Relaxed structures: amorphous B73H27 at 2.136 g/cm³

A learned potential made each cell by melting and quenching, and DFT then relaxed it at 0 K.

A cell of the glass, at a fixed density (B89H33), relaxed in r2SCAN+rVV10:
122
Lattice="9.1807 0 0 0 9.1807 0 0 0 9.1807" pbc="T T T"
B 3.077 2.345 0.016
B 7.698 0.474 0.126
H 4.133 3.118 0.079
H 0.047 5.149 0.086
B 0.24 0.464 0.226
B 4.45 5.492 0.257
B 3.255 6.763 0.29
B 4.983 7.191 0.337
B 1.83 3.239 0.789
H 5.879 2.724 1.009
H 2.328 4.303 0.975
B 4.965 0.405 1.147
B 8.839 5.593 1.114
B 7.12 5.889 1.234
H 2.601 6.086 1.159
B 8.321 7.205 1.208
H 4.291 4.97 1.314
H 7.793 3.459 1.375
B 2.144 7.265 1.433
B 6.728 0.365 1.472
H 2.262 0.581 1.55
B 2.622 1.821 1.644
B 0.947 0.9 1.688
B 5.781 1.797 1.732
B 5.406 8.02 1.776
B 7.876 4.475 1.943
B 0.604 6.708 1.982
B 1.261 2.596 2.199
B 7.143 7.983 2.222
B 4.187 1.418 2.379
H 8.17 2.32 2.567
B 4.112 8.917 2.59
B 7.16 1.518 2.739
H 5.463 4.516 2.724
B 6.457 5.146 2.705
B 0.187 5.098 2.81
B 6.103 6.767 2.816
B 2.929 7.793 2.838
H 1.169 4.467 2.885
B 8.763 7.832 2.866
B 0.114 1.696 2.996
H 3.378 5.36 2.952
B 0.408 0.075 3.093
B 2.809 2.518 3.245
H 3.427 3.518 3.326
B 7.699 0.041 3.412
B 4.65 7.524 3.367
B 5.587 2.011 3.484
B 7.826 4.495 3.601
H 5.527 3.146 3.654
B 3.473 6.277 3.696
B 0.541 6.631 3.679
B 7.083 7.7 3.91
B 1.972 8.924 3.945
B 4.026 0.871 3.98
B 1.265 2.527 4.049
H 7.706 3.488 4.17
B 2.001 7.227 4.175
B 6.948 1.371 4.376
B 7.081 5.937 4.377
B 0.795 0.907 4.537
B 2.498 1.37 4.622
B 8.776 5.456 4.591
B 8.446 7.054 4.729
H 1.008 3.402 4.787
H 4.665 3.445 4.833
B 5.06 8.43 4.848
B 5.396 0.965 4.976
H 7.613 2.101 4.995
B 6.699 9.015 5.046
B 2.568 6.012 5.146
H 1.873 5.074 5.212
B 4.237 5.697 5.387
H 9.171 4.914 5.57
B 5.957 5.633 5.553
B 4.92 4.209 5.651
H 2.799 1.669 5.751
B 2.377 7.654 5.776
B 0.177 0.434 6.032
H 5.216 1.479 6.009
B 8.818 7.905 6.105
H 8.72 2.672 6.338
H 7.43 3.801 6.34
B 3.988 8.185 6.296
H 2.653 3.842 6.385
B 5.119 6.929 6.351
B 7.6 9.179 6.449
B 6.41 4.327 6.564
B 3.393 6.42 6.684
B 1.096 8.321 6.745
B 3.582 4.432 6.779
B 8.624 1.638 6.895
H 7.665 6.208 7.089
H 4.87 2.368 7.237
B 5.039 3.519 7.185
B 6.44 5.992 7.301
B 7.755 7.535 7.431
B 2.618 7.873 7.404
B 3.736 0.065 7.575
H 1.241 3.463 7.557
H 0.55 6.108 7.716
B 0.187 7.227 7.658
B 0.875 0.973 7.752
B 7.179 1.207 7.788
B 2.733 1.414 7.805
H 6.271 1.924 7.803
B 5.766 7.415 8.039
B 6.861 8.773 8.046
B 1.703 2.619 8.236
B 3.131 5.473 8.176
B 5.988 4.418 8.32
B 4.184 4.125 8.434
H 2.002 5.266 8.473
B 1.08 8.506 8.47
B 8.548 1.786 8.611
B 5.098 8.875 8.575
H 6.735 3.753 8.938
H 8.553 2.878 9.039
B 8.521 8.081 9.013
B 3.7 0.605 9.124
B 6.098 6.002 9.088
B 2.678 8.313 9.051

A cell of the glass, at a fixed density (B89H33), relaxed in r2SCAN+rVV10:
122
Lattice="9.1807 0 0 0 9.1807 0 0 0 9.1807" pbc="T T T"
H 7.337 2.217 0.06
H 9.047 2.173 0.084
B 2.155 2.634 0.146
H 9.137 6.662 0.084
H 2.767 6.384 0.257
H 4.531 2.357 0.395
B 5.831 4.715 0.422
B 7.536 4.589 0.493
H 0.046 0.037 0.57
B 2.946 4.089 0.635
B 5.344 6.476 0.554
B 6.839 7.489 0.598
B 4.545 8.933 0.601
H 2.203 0.462 0.653
B 6.992 1.307 0.723
B 1.221 4.056 0.66
B 8.209 6.317 0.752
B 0.63 2.489 0.9
B 5.128 1.417 1.116
B 8.216 0.059 1.174
B 3.487 2.548 1.157
B 3.002 8.748 1.229
B 2.878 6.637 1.392
B 2.066 1.512 1.463
H 0.843 8.35 1.643
B 6.575 3.931 1.76
B 5.571 7.824 1.896
B 2.042 4.765 2.011
B 1.833 7.855 2.005
B 7.738 7.859 2.045
B 0.365 3.706 2.136
B 3.682 3.908 2.133
B 8.181 4.731 2.106
B 5.12 4.777 2.115
B 4.456 6.466 2.121
B 4.412 0.058 2.203
B 6.362 2.276 2.213
B 7.942 1.355 2.27
B 0.429 1.768 2.438
B 1.413 6.325 2.368
B 8.87 6.392 2.386
B 4.753 1.57 2.798
B 3.284 2.331 2.868
B 2.813 8.918 2.954
B 1.865 1.276 3.177
B 6.49 4.693 3.446
B 6.609 8.139 3.507
B 1.111 3.872 3.638
B 2.871 3.978 3.591
B 7.983 5.628 3.589
B 4.982 5.668 3.586
B 5.051 7.396 3.552
B 8.146 7.376 3.639
B 1.937 7.423 3.726
B 1.938 5.497 3.798
B 7.503 1.87 3.86
B 5.81 1.881 3.998
B 2.113 2.641 4.215
B 6.512 6.433 4.278
B 2.058 0.09 4.442
B 6.691 0.396 4.356
B 3.619 7.972 4.423
B 6.615 3.349 4.5
B 3.708 5.114 4.52
B 0.408 5.044 4.646
B 0.338 7.89 4.588
H 8.319 5.071 4.667
B 2.857 6.502 5.021
B 8.199 0.971 5.227
B 1.089 6.493 5.15
B 5.175 0.911 5.331
B 8.143 2.737 5.267
B 0.509 3.442 5.311
B 3.64 3.491 5.269
B 0.501 0.18 5.429
B 5.18 2.736 5.379
B 3.621 0.167 5.521
H 6.507 6.352 5.469
B 2.094 0.982 5.907
B 2.108 2.621 5.858
B 6.756 0.332 6.044
B 6.689 3.252 6.25
B 3.583 5.133 6.24
B 0.549 5.07 6.36
B 0.505 7.804 6.4
B 3.457 7.768 6.361
B 2.045 6.531 6.514
H 6.804 8.437 6.503
B 7.615 1.803 6.646
B 5.91 1.723 6.67
H 4.47 7.312 6.688
H 4.596 5.431 6.771
B 1.224 3.575 6.925
B 2.98 3.612 6.906
H 6.723 4.21 6.937
H 8.75 5.374 6.945
H 8.684 7.441 6.907
B 2.914 0.091 7.114
B 1.175 0.167 7.087
B 2.098 5.007 7.247
B 1.975 7.888 7.492
H 8.257 1.803 7.618
H 3.777 3.159 7.649
H 5.555 7.877 7.594
H 0.5 3.115 7.716
H 6.887 6.098 7.763
H 5.299 1.511 7.882
H 3.505 0.648 7.958
H 0.602 0.706 7.959
H 7.881 8.964 8.002
H 2.17 2.054 8.327
H 2.118 5.478 8.317
H 1.818 7.579 8.61
B 5.664 8.195 8.7
H 5.281 4.066 8.78
B 5.697 0.708 8.855
H 8.073 3.889 8.894
B 6.842 5.957 8.938
H 4.502 6.609 8.902
B 7.17 9.013 8.924
H 3.582 4.689 9.063
H 0.657 4.754 9.098

A cell of the glass, at a fixed density (B89H33), relaxed in r2SCAN+rVV10:
122
Lattice="9.1807 0 0 0 9.1807 0 0 0 9.1807" pbc="T T T"
B 8.497 3.534 0.043
B 6.324 5.646 0.072
B 9.092 6.354 0.224
H 3.464 7.926 0.206
H 4.911 2.973 0.484
B 4.547 8.15 0.592
H 3.973 1.322 0.665
B 6.817 0.856 0.781
B 0.954 0.184 0.915
B 4.866 0.615 0.917
B 2.143 3.506 0.921
B 2.454 5.172 1.044
B 8.451 0.102 1.08
H 2.906 2.646 1.126
B 0.469 3.151 1.157
B 6.156 2.484 1.266
B 0.982 5.95 1.291
B 0.158 7.728 1.349
B 8.825 4.813 1.389
H 3.401 5.941 1.492
B 6.013 5.316 1.687
B 5.49 7.091 1.653
B 0.278 1.618 1.855
H 2.594 7.643 1.942
H 2.833 1.172 2.106
H 4.049 3.416 2.074
B 1.308 4.464 2.102
B 1.612 8.262 2.065
B 4.94 8.683 2.148
B 1.769 0.758 2.299
B 5.913 1.008 2.272
B 4.429 5.778 2.298
B 6.402 3.707 2.358
B 7.614 0.649 2.53
B 7.599 5.052 2.519
B 8.012 8.081 2.481
B 4.805 4.158 2.557
B 6.957 6.657 2.634
H 3.733 8.629 2.664
B 8.452 1.957 3.299
H 1.489 4.39 3.26
B 0.351 7.733 3.306
H 4.293 6.349 3.429
B 0.934 1.641 3.454
H 3.245 2.142 3.492
B 7.531 3.453 3.499
B 1.354 9.093 3.74
H 2.499 6.787 3.793
B 4.182 8.921 3.807
B 5.365 0.971 3.883
H 1.604 2.499 3.872
B 5.692 3.609 4.003
B 4.421 5.014 3.953
B 6.8 7.595 4.033
B 8.256 8.757 4.057
B 7.18 5.982 4.248
B 3.679 1.489 4.345
B 1.752 7.498 4.35
H 3.35 4.885 4.44
H 0.572 5.417 4.61
B 5.591 8.527 4.552
B 9.102 1.01 4.688
B 0.34 6.562 4.749
B 8.567 3.111 4.789
H 0.421 3.67 4.782
B 2.842 9.056 4.811
B 5.159 2.266 4.867
B 7.263 4.304 4.94
B 5.801 5.129 5.003
B 7.975 7.321 5.144
B 4.143 7.897 5.171
H 3.889 6.766 5.258
B 6.085 0.832 5.535
B 7.698 0.483 5.691
H 3.184 3.534 5.833
B 2.651 1.101 5.948
B 3.713 2.49 5.857
B 1.382 7.205 6.01
B 8.657 1.91 6.101
H 1.438 8.491 6.101
B 0.957 1.052 6.176
B 5.305 8.475 6.221
B 6.236 3.993 6.325
H 1.723 4.596 6.415
B 7.905 3.473 6.466
H 2.255 6.635 6.536
B 8.952 6.913 6.479
B 5.244 2.148 6.605
H 0.685 2.235 6.612
H 3.997 4.929 6.552
B 5.127 5.251 6.557
H 5.475 6.475 6.59
B 3.642 8.935 6.643
B 7.845 8.18 6.722
B 0.538 8.437 7.049
B 8.539 0.514 7.203
B 3.751 1.496 7.242
B 5.225 0.519 7.269
H 3.112 8.252 7.441
B 6.493 2.892 7.518
B 1.288 4.704 7.513
B 6.33 8.044 7.498
B 8.821 4.225 7.656
B 9.134 5.865 7.738
B 5.209 6.254 7.94
B 6.014 4.651 7.975
H 1.057 8.306 8.081
H 1.283 2.208 8.198
H 3.518 4.157 8.17
H 4.062 6.369 8.19
H 3.282 1.811 8.269
H 2.213 6.974 8.52
B 1.048 3.279 8.624
B 7.934 0.783 8.74
B 2.479 4.414 8.665
B 7.954 5.169 8.799
B 1.611 5.998 8.77
B 5.808 9.088 8.821
B 7.252 2.358 9.028
B 5.887 3.312 9.003
B 5.899 7.373 9.05
H 1.559 0.434 9.12

A cell of the glass, at a fixed density (B89H33), relaxed in r2SCAN+rVV10:
122
Lattice="9.1807 0 0 0 9.1807 0 0 0 9.1807" pbc="T T T"
B 2.344 3.939 0.022
B 7.324 6.805 0.105
H 8.493 1.969 0.197
B 4.63 2.115 0.294
H 0.638 6.848 0.303
B 4.368 7.74 0.392
B 4.436 5.951 0.463
B 2.892 2.367 0.574
B 5.268 0.191 0.675
B 1.912 0.958 0.711
H 8.118 4.5 0.653
B 2.802 5.393 0.693
B 2.668 8.521 0.664
H 1.909 6.136 0.819
H 7.835 0.298 0.986
H 0.748 0.985 0.992
B 8.148 1.546 1.244
B 5.597 3.169 1.426
B 6.681 0.56 1.499
B 5.485 4.856 1.507
H 1.847 7.891 1.507
B 2.783 3.833 1.745
B 4.07 2.358 1.842
B 7.217 7.102 1.786
H 0.2 8.078 1.796
B 4.036 8.662 1.781
B 3.853 5.365 2.044
H 0.18 3.164 2.082
H 0.096 5.381 2.092
B 2.161 9.06 2.147
B 6.845 2.255 2.241
B 6.624 5.608 2.423
H 1.899 3.758 2.533
B 4.418 3.865 2.546
B 8.635 2.401 2.626
B 8.598 7.702 2.581
B 4.421 0.964 2.708
B 8.448 5.933 2.736
H 1.113 0.485 2.847
B 6.997 8.536 2.757
B 5.907 7.059 2.947
B 4.265 7.355 2.921
B 6.055 0.806 3.028
B 9.137 0.875 3.256
H 2.091 5.978 3.25
B 3.378 8.929 3.313
B 7.391 4.804 3.642
B 7.506 3.16 3.654
B 3.168 6.083 3.747
B 5.888 5.697 3.979
B 8.254 8.629 3.966
H 2.212 1.565 4.123
B 6.099 2.178 4.122
H 3.428 2.615 4.094
B 4.475 4.759 4.066
B 9.122 7.102 4.126
B 4.642 3.029 4.195
B 3.362 1.294 4.329
H 1.092 7.27 4.274
B 8.903 2.249 4.44
B 6.475 8.895 4.357
B 8.6 5.545 4.499
B 5.465 7.51 4.539
B 3.67 7.647 4.454
H 0.672 2.922 4.652
B 9.167 0.532 4.895
H 2.08 4.272 5.048
H 1.082 0.161 5.099
H 0.177 4.617 5.122
B 3.055 4.935 5.138
B 7.273 2.617 5.25
B 7.005 5.451 5.359
B 2.987 6.58 5.542
B 6.502 1.137 5.608
B 7.642 9.045 5.563
B 4.436 4.09 5.707
B 8.255 6.665 5.708
H 1.938 6.947 5.931
B 4.496 7.444 5.918
B 3.683 1.135 5.974
B 8.228 1.388 5.987
B 8.54 4.926 6.119
H 1.679 2.695 6.223
B 7.115 3.904 6.262
B 6.112 6.729 6.337
H 1.764 8.973 6.347
B 5.789 5.021 6.514
B 4.164 2.693 6.605
B 3.87 5.435 6.642
B 5.272 1.21 6.732
H 0.794 7.746 6.702
B 7.503 7.832 6.654
B 2.558 2.178 6.813
B 4.213 8.888 6.76
B 2.537 0.346 7.027
H 8.661 1.53 7.066
B 9.037 7.2 7.128
B 8.292 4.031 7.54
H 1.278 5.205 7.475
B 0.131 5.477 7.562
H 8.96 3.107 7.772
B 6.541 4.156 7.842
H 2.939 7.151 7.797
B 5.194 2.702 7.947
B 6.361 7.507 7.943
B 3.321 8.213 8.138
H 0.859 2.068 8.217
B 3.406 2.961 8.177
B 5.133 8.637 8.241
B 1.941 1.625 8.321
B 6.277 5.753 8.338
B 7.991 8.005 8.268
B 3.631 4.906 8.354
B 5.746 1.152 8.502
H 6.929 1.262 8.507
H 0.846 8.582 8.457
B 1.863 9.108 8.528
H 8.268 9.085 8.625
B 8.951 6.647 8.74
B 7.983 5.163 8.859
H 1.2 3.901 8.958
B 5.255 4.383 8.999

A cell of the glass, at a fixed density (B89H33), relaxed in r2SCAN+rVV10:
122
Lattice="9.1807 0 0 0 9.1807 0 0 0 9.1807" pbc="T T T"
B 8.548 0.919 0.131
B 0.503 8.689 0.139
B 2.216 1.449 0.225
B 2.236 4.288 0.233
B 3.579 0.382 0.318
H 5.963 5.005 0.3
B 7.976 8.556 0.443
H 6.23 1.017 0.503
B 4.969 1.367 0.528
B 8.025 4.049 0.488
B 3.786 3.916 0.556
B 0.144 3.116 0.845
B 8.437 5.694 0.846
B 1.048 5.682 0.934
B 3.142 8.013 1.005
H 5.588 8.206 1.024
H 6.983 3.493 1.062
B 3.75 6.483 1.328
H 7.673 6.407 1.37
B 1.276 2.108 1.49
B 2.416 0.367 1.619
B 8.768 1.721 1.573
B 1.434 3.869 1.646
B 1.429 8.199 1.552
H 7.699 8.284 1.557
B 4.697 2.887 1.681
B 4.815 7.76 1.76
B 9.08 4.535 1.862
H 5.897 5.386 1.948
B 2.002 6.628 1.921
B 7.845 3.129 2.05
H 5.656 3.461 2.017
B 4.594 1.251 2.221
B 3.317 3.905 2.263
B 5.065 6.116 2.32
H 7.209 0.593 2.949
H 5.622 0.73 2.876
B 1.968 2.906 2.933
B 3.492 5.489 2.865
B 0.528 1.455 3.037
B 7.879 1.567 2.978
B 1.528 0.133 3.094
B 3.695 2.44 3.144
H 8.989 7.264 3.081
B 4.7 8.923 3.105
B 3.259 0.737 3.201
B 0.982 7.446 3.196
B 8.195 4.491 3.274
B 5.558 7.441 3.297
H 7.542 5.474 3.369
H 6.714 7.687 3.39
B 0.893 4.359 3.484
B 1.839 5.805 3.58
B 7.41 3.033 3.811
B 4.866 6.028 4
H 4.191 2.674 4.181
H 6.317 3.142 4.241
B 1.054 2.739 4.342
B 8.615 2.017 4.505
H 5.62 5.313 4.561
B 1.304 8.501 4.624
B 8.809 3.689 4.652
B 3.246 6.1 4.658
B 4.043 9.169 4.666
B 2.44 0.568 4.752
B 1.619 6.87 4.84
B 4.507 7.479 4.804
H 7.171 8.747 4.863
H 8.834 5.821 5.042
H 4.821 0.736 5.173
H 4.876 3.65 5.201
H 2.978 1.592 5.423
B 2.861 8.042 5.411
B 1.861 2.103 5.698
H 5.234 7.549 5.731
B 8.405 4.805 5.772
B 0.27 9.041 5.833
H 7.246 5.008 5.852
B 7.644 8.893 5.934
B 8.51 1.263 6.002
B 0.436 6.121 5.982
B 3.342 5.196 6.086
B 4.321 3.844 6.211
H 6.928 6.57 6.446
H 6.315 1.901 6.53
B 2.633 3.385 6.57
B 9.029 7.59 6.578
B 0.897 1.164 6.75
B 1.798 5.195 6.786
H 4.217 1.411 6.896
H 5.281 8.93 6.943
B 7.137 1.2 6.99
H 5.409 6.12 7.042
B 7.384 7.512 6.959
B 2.576 7.977 7.098
H 6.522 3.591 7.155
B 6.401 8.882 7.248
B 4.075 2.525 7.254
B 0.167 4.943 7.315
B 4.607 5.312 7.328
B 1.048 8.627 7.425
B 5.413 3.648 7.52
B 3.04 6.267 7.539
H 3.424 8.881 7.501
B 8.735 1.867 7.696
B 1.502 3.877 7.903
H 7.06 5.428 7.893
B 8.939 3.442 8.256
B 8.671 7.592 8.296
B 0.863 0.892 8.412
B 8.045 5.064 8.366
H 4.731 7.665 8.364
B 3.61 7.97 8.424
B 2.847 2.804 8.542
B 1.815 5.583 8.484
B 6.893 7.853 8.533
B 6.952 0.472 8.694
B 0.171 6.157 8.691
B 4.669 2.812 8.826
B 5.079 4.567 8.87
H 6.261 6.985 9.006
B 3.63 5.536 9.1
